Relaxed structures from a DFT study of SiHOCH(CH2N(CH3)2)(CH3) adsorbed on Ni(111)

They can include metastable forms and reference structures, such as a clean host or a free molecule. Learned potentials proposed many of the starting structures, and made any amorphous part.

A slab (C5H13NNi64OSi, net moment 38.1 μB), relaxed in rev-vdW-DF2 with the first 32 atoms held:
85
Lattice="9.8909 0 0 -4.9455 8.5658 0 0 0 25" pbc="T T F"
Ni 0 0 6
Ni 2.473 0 6
Ni 4.946 0 6
Ni 7.418 0 6
Ni -1.236 2.141 6
Ni 1.236 2.141 6
Ni 3.709 2.141 6
Ni 6.182 2.141 6
Ni -2.473 4.283 6
Ni 0 4.283 6
Ni 2.473 4.283 6
Ni 4.946 4.283 6
Ni -3.709 6.424 6
Ni -1.236 6.424 6
Ni 1.236 6.424 6
Ni 3.709 6.424 6
Ni 0 1.428 8.019
Ni 2.473 1.428 8.019
Ni 4.946 1.428 8.019
Ni 7.418 1.428 8.019
Ni -1.236 3.569 8.019
Ni 1.236 3.569 8.019
Ni 3.709 3.569 8.019
Ni 6.182 3.569 8.019
Ni -2.473 5.71 8.019
Ni 0 5.71 8.019
Ni 2.473 5.71 8.019
Ni 4.946 5.71 8.019
Ni -3.709 7.852 8.019
Ni -1.236 7.852 8.019
Ni 1.236 7.852 8.019
Ni 3.709 7.852 8.019
Ni 1.246 0.705 10.04
Ni 6.184 0.711 10.033
Ni 8.665 0.713 10.027
Ni 2.48 2.852 10.019
Ni 4.951 2.851 10.027
Ni 7.423 2.858 10.03
Ni 3.718 4.997 10.024
Ni 6.2 4.989 10.013
Ni -2.465 7.141 10.029
Ni 0.006 7.14 10.016
Ni 2.476 7.132 10.027
Ni 4.951 7.14 10.014
Ni 3.705 0.702 10.051
Ni 0.005 2.87 10.062
Ni -1.218 4.975 10.058
Ni 1.217 4.985 10.073
Ni 4.982 0 12.033
Ni 7.425 0.002 12.033
Ni 6.191 2.142 12.033
Ni 8.647 2.137 12.012
Ni 1.238 2.159 11.992
Ni 3.741 2.165 12.022
Ni -2.469 4.279 12.04
Ni 2.498 4.285 12.003
Ni 4.954 4.27 12.024
Ni -1.156 6.391 12.001
Ni 1.257 6.433 12.024
Ni 3.701 6.425 12.024
Ni 6.114 6.381 12.007
Ni 4.924 8.562 12.02
Ni 2.481 0.087 12.15
Ni 0.026 4.263 12.369
Si -2.483 7.03 13.607
H 2.45 0.177 13.744
H 2.238 3.327 14.331
H 0.322 1.946 14.513
H -2.272 4.582 14.498
N 0.258 4.057 14.577
H 2.11 5.096 14.586
H -1.302 2.619 14.774
C 1.707 4.118 14.885
C -0.24 2.738 15.028
H 0.007 6.095 14.975
O -2.332 6.559 15.182
C -0.374 5.145 15.376
C -1.911 5.179 15.366
H 1.875 3.969 15.97
H -0.101 2.628 16.122
H -0.019 5.051 16.423
H 6.229 4.73 16.538
C -2.57 4.676 16.636
H 7.602 3.632 16.835
H -2.262 5.292 17.494

A slab (C5H13NNi64OSi, net moment 38.1 μB), relaxed in rev-vdW-DF2 with the first 32 atoms held:
85
Lattice="9.8909 0 0 -4.9455 8.5658 0 0 0 25" pbc="T T F"
Ni 0 0 6
Ni 2.473 0 6
Ni 4.946 0 6
Ni 7.418 0 6
Ni -1.236 2.141 6
Ni 1.236 2.141 6
Ni 3.709 2.141 6
Ni 6.182 2.141 6
Ni -2.473 4.283 6
Ni 0 4.283 6
Ni 2.473 4.283 6
Ni 4.946 4.283 6
Ni -3.709 6.424 6
Ni -1.236 6.424 6
Ni 1.236 6.424 6
Ni 3.709 6.424 6
Ni 0 1.428 8.019
Ni 2.473 1.428 8.019
Ni 4.946 1.428 8.019
Ni 7.418 1.428 8.019
Ni -1.236 3.569 8.019
Ni 1.236 3.569 8.019
Ni 3.709 3.569 8.019
Ni 6.182 3.569 8.019
Ni -2.473 5.71 8.019
Ni 0 5.71 8.019
Ni 2.473 5.71 8.019
Ni 4.946 5.71 8.019
Ni -3.709 7.852 8.019
Ni -1.236 7.852 8.019
Ni 1.236 7.852 8.019
Ni 3.709 7.852 8.019
Ni 6.185 0.716 10.025
Ni 2.476 2.848 10.032
Ni 4.947 2.846 10.027
Ni -1.232 4.979 9.997
Ni 1.242 4.994 10.024
Ni 3.716 4.999 10.028
Ni 6.187 4.984 10.005
Ni -2.469 7.139 10.028
Ni 0.019 7.147 10.001
Ni 2.484 7.146 10.025
Ni 4.941 7.152 10.008
Ni 1.258 0.694 10.07
Ni 3.698 0.695 10.073
Ni 8.665 0.741 10.075
Ni -0.005 2.835 10.069
Ni 7.44 2.847 10.071
Ni 7.422 0.007 12.022
Ni 1.257 2.136 12.024
Ni 3.716 2.136 12.042
Ni 6.171 2.144 12.015
Ni -2.481 4.319 12.009
Ni 0.036 4.279 12.007
Ni 2.483 4.277 12.03
Ni 4.93 4.262 12.02
Ni -1.121 6.379 11.953
Ni 1.273 6.422 12.028
Ni 3.695 6.424 12.03
Ni 6.088 6.387 11.988
Ni 0.038 8.556 12.027
Ni 4.926 8.563 12.023
Ni -2.452 8.546 12.249
Ni -1.248 2.202 12.329
Si -2.43 6.709 13.626
H -2.389 8.337 13.928
H 6.724 4.208 14.197
H 0.139 0.765 14.531
N -1.242 2.373 14.538
H 0.883 2.391 14.586
H -0.529 4.348 14.633
H 7.707 0.491 14.663
H 6.588 1.87 14.72
C 0.049 1.775 14.956
C 7.567 1.508 15.06
C 7.266 4.498 15.129
O -2.356 5.931 15.089
C -1.284 3.743 15.161
H 0.103 1.712 16.061
H 7.596 1.472 16.167
H -0.959 3.642 16.217
H 5.439 4.871 16.201
C 6.359 4.284 16.329
H 6.08 3.23 16.449
H 6.865 4.622 17.246

A slab (C5H13NNi64OSi, net moment 38.1 μB), relaxed in rev-vdW-DF2 with the first 32 atoms held:
85
Lattice="9.8909 0 0 -4.9455 8.5658 0 0 0 25" pbc="T T F"
Ni 0 0 6
Ni 2.473 0 6
Ni 4.946 0 6
Ni 7.418 0 6
Ni -1.236 2.141 6
Ni 1.236 2.141 6
Ni 3.709 2.141 6
Ni 6.182 2.141 6
Ni -2.473 4.283 6
Ni 0 4.283 6
Ni 2.473 4.283 6
Ni 4.946 4.283 6
Ni -3.709 6.424 6
Ni -1.236 6.424 6
Ni 1.236 6.424 6
Ni 3.709 6.424 6
Ni 0 1.428 8.019
Ni 2.473 1.428 8.019
Ni 4.946 1.428 8.019
Ni 7.418 1.428 8.019
Ni -1.236 3.569 8.019
Ni 1.236 3.569 8.019
Ni 3.709 3.569 8.019
Ni 6.182 3.569 8.019
Ni -2.473 5.71 8.019
Ni 0 5.71 8.019
Ni 2.473 5.71 8.019
Ni 4.946 5.71 8.019
Ni -3.709 7.852 8.019
Ni -1.236 7.852 8.019
Ni 1.236 7.852 8.019
Ni 3.709 7.852 8.019
Ni 1.242 0.715 10.035
Ni 3.719 0.712 10.028
Ni 6.186 0.709 10.028
Ni 8.658 0.708 10.03
Ni 2.474 2.847 10.009
Ni 0.011 2.854 10.024
Ni 7.426 2.853 10.02
Ni -1.228 4.998 10.02
Ni 1.244 5.003 10.027
Ni -2.464 7.133 10.026
Ni 0.01 7.133 10.033
Ni 2.475 7.125 10.042
Ni 4.945 7.137 10.027
Ni 4.947 2.878 10.073
Ni 3.738 4.993 10.06
Ni 6.171 4.985 10.064
Ni 0.009 0.002 12.034
Ni 2.474 0.001 12.033
Ni 4.933 0.026 12.028
Ni 7.444 0.02 12.033
Ni 1.242 2.135 12.039
Ni 3.711 2.124 12.019
Ni 6.201 2.131 12.009
Ni 8.661 2.124 12.026
Ni 2.542 4.237 11.986
Ni 7.424 4.271 11.997
Ni -3.709 6.439 12.007
Ni -1.258 6.426 12.016
Ni 3.74 6.425 12.033
Ni -0.059 4.239 12.05
Ni 1.237 6.511 12.111
Ni 4.975 4.264 12.366
Si 1.266 4.939 13.609
H 1.159 6.762 13.633
H -2.581 4.751 14.354
H 6.533 2.528 14.493
H 2.918 3.118 14.558
N 5.265 4.215 14.571
H 6.188 6.13 14.565
H 4.822 2.14 14.788
C 6.411 5.101 14.885
H 3.849 5.715 14.932
C 5.624 2.851 15.023
O 1.691 4.688 15.185
C 2.858 3.844 15.396
C 4.111 4.736 15.361
H 6.612 5.091 15.975
H 5.824 2.848 16.113
H 4.46 4.91 16.4
H 1.738 2.491 16.646
C 2.646 3.107 16.705
H 3.499 2.451 16.926
H 2.533 3.825 17.531

A slab (C5H13NNi64OSi, net moment 38.1 μB), relaxed in rev-vdW-DF2 with the first 32 atoms held:
85
Lattice="9.8909 0 0 -4.9455 8.5658 0 0 0 25" pbc="T T F"
Ni 0 0 6
Ni 2.473 0 6
Ni 4.946 0 6
Ni 7.418 0 6
Ni -1.236 2.141 6
Ni 1.236 2.141 6
Ni 3.709 2.141 6
Ni 6.182 2.141 6
Ni -2.473 4.283 6
Ni 0 4.283 6
Ni 2.473 4.283 6
Ni 4.946 4.283 6
Ni -3.709 6.424 6
Ni -1.236 6.424 6
Ni 1.236 6.424 6
Ni 3.709 6.424 6
Ni 0 1.428 8.019
Ni 2.473 1.428 8.019
Ni 4.946 1.428 8.019
Ni 7.418 1.428 8.019
Ni -1.236 3.569 8.019
Ni 1.236 3.569 8.019
Ni 3.709 3.569 8.019
Ni 6.182 3.569 8.019
Ni -2.473 5.71 8.019
Ni 0 5.71 8.019
Ni 2.473 5.71 8.019
Ni 4.946 5.71 8.019
Ni -3.709 7.852 8.019
Ni -1.236 7.852 8.019
Ni 1.236 7.852 8.019
Ni 3.709 7.852 8.019
Ni 6.195 0.706 10.027
Ni 8.666 0.707 10.033
Ni 2.482 2.834 9.991
Ni 4.955 2.847 10.014
Ni 0.009 2.852 10.024
Ni 7.425 2.856 10.029
Ni -1.239 5.004 10.023
Ni 1.223 5.012 9.99
Ni 3.723 4.998 10.026
Ni 6.192 5.006 10.02
Ni 0.008 7.143 10.023
Ni 1.254 0.693 10.072
Ni 3.7 0.706 10.072
Ni 2.497 7.12 10.071
Ni 4.936 7.12 10.071
Ni -2.473 7.165 10.075
Ni 2.372 4.246 11.915
Ni 4.975 0.005 12.012
Ni -1.229 2.136 12.03
Ni 1.22 2.14 12.01
Ni 6.213 2.12 12.027
Ni 3.731 2.182 12.011
Ni 5.049 4.242 12.031
Ni -2.444 4.28 12.031
Ni -0.022 4.285 12.02
Ni -3.673 6.426 12.028
Ni -1.224 6.43 12.015
Ni 1.217 6.416 12.024
Ni 2.485 8.56 12.042
Ni 4.946 8.561 12.032
Ni 2.502 0.062 12.33
Ni 3.715 6.407 12.25
Si 3.614 4.575 13.626
H 3.719 6.238 13.892
H 1.71 2.731 14.254
N 2.628 0.208 14.54
H -1.782 6.72 14.507
H 4.147 1.655 14.582
H -0.401 7.855 14.585
H -3.998 7.516 14.702
H 0.567 0.685 14.758
C -1.422 7.662 14.947
C 3.221 1.452 15.145
O 3.247 3.887 15.088
C -3.661 8.488 15.088
C 2.361 2.73 15.157
H -1.407 7.569 16.051
H 3.511 1.215 16.19
H -3.631 8.447 16.195
H 0.96 3.881 16.315
C 1.514 2.936 16.401
H 0.789 2.124 16.536
H 2.157 2.987 17.293

A slab (C5H13NNi64OSi, net moment 38.3 μB), relaxed in rev-vdW-DF2 with the first 32 atoms held:
85
Lattice="9.8909 0 0 -4.9455 8.5658 0 0 0 25" pbc="T T F"
Ni 0 0 6
Ni 2.473 0 6
Ni 4.946 0 6
Ni 7.418 0 6
Ni -1.236 2.141 6
Ni 1.236 2.141 6
Ni 3.709 2.141 6
Ni 6.182 2.141 6
Ni -2.473 4.283 6
Ni 0 4.283 6
Ni 2.473 4.283 6
Ni 4.946 4.283 6
Ni -3.709 6.424 6
Ni -1.236 6.424 6
Ni 1.236 6.424 6
Ni 3.709 6.424 6
Ni 0 1.428 8.019
Ni 2.473 1.428 8.019
Ni 4.946 1.428 8.019
Ni 7.418 1.428 8.019
Ni -1.236 3.569 8.019
Ni 1.236 3.569 8.019
Ni 3.709 3.569 8.019
Ni 6.182 3.569 8.019
Ni -2.473 5.71 8.019
Ni 0 5.71 8.019
Ni 2.473 5.71 8.019
Ni 4.946 5.71 8.019
Ni -3.709 7.852 8.019
Ni -1.236 7.852 8.019
Ni 1.236 7.852 8.019
Ni 3.709 7.852 8.019
Ni 1.244 0.707 10.025
Ni 3.7 0.725 10.039
Ni 6.199 0.709 10.007
Ni 8.661 0.708 10.031
Ni 0.012 2.858 10.026
Ni 7.425 2.854 10.026
Ni -1.224 4.995 10.025
Ni 1.243 5.002 10.048
Ni 3.716 4.992 10.025
Ni 6.192 4.989 10.027
Ni -2.464 7.137 10.018
Ni 0.01 7.129 10.026
Ni 4.951 7.131 10.03
Ni 2.495 2.843 10.067
Ni 4.933 2.832 10.073
Ni 2.469 7.128 10.051
Ni 7.446 0.017 12.029
Ni 4.968 0.08 11.964
Ni -1.22 2.135 12.031
Ni 1.233 2.127 12.011
Ni 6.219 2.147 12.015
Ni -0.002 4.253 12.027
Ni 2.501 4.266 12.009
Ni 4.967 4.284 12.018
Ni 7.424 4.267 12.03
Ni -1.294 6.381 12.042
Ni 3.748 6.418 12.032
Ni 6.178 6.415 12.032
Ni -2.471 8.549 12.018
Ni -4.935 8.558 12.029
Ni 1.306 6.389 12.155
Ni 3.72 2.137 12.314
Si -0.087 7.261 13.616
H 1.408 6.359 13.727
H 2.421 0.39 14.215
N 3.67 2.089 14.531
H 3.382 4.191 14.523
H 5.487 3.14 14.642
H 1.875 3.23 14.555
H 5.659 1.374 14.799
C 2.903 3.292 14.941
C 2.942 0.879 15.064
C 5.039 2.235 15.077
O -0.196 7.68 15.202
H -2.794 6.889 15.519
H 2.143 1.238 15.735
C -1.26 8.38 15.881
H 2.877 3.373 16.047
H 5.018 2.343 16.178
C -2.275 7.351 16.374
H 4.178 0.287 16.747
H -1.756 6.562 16.933
H -3.023 7.816 17.031
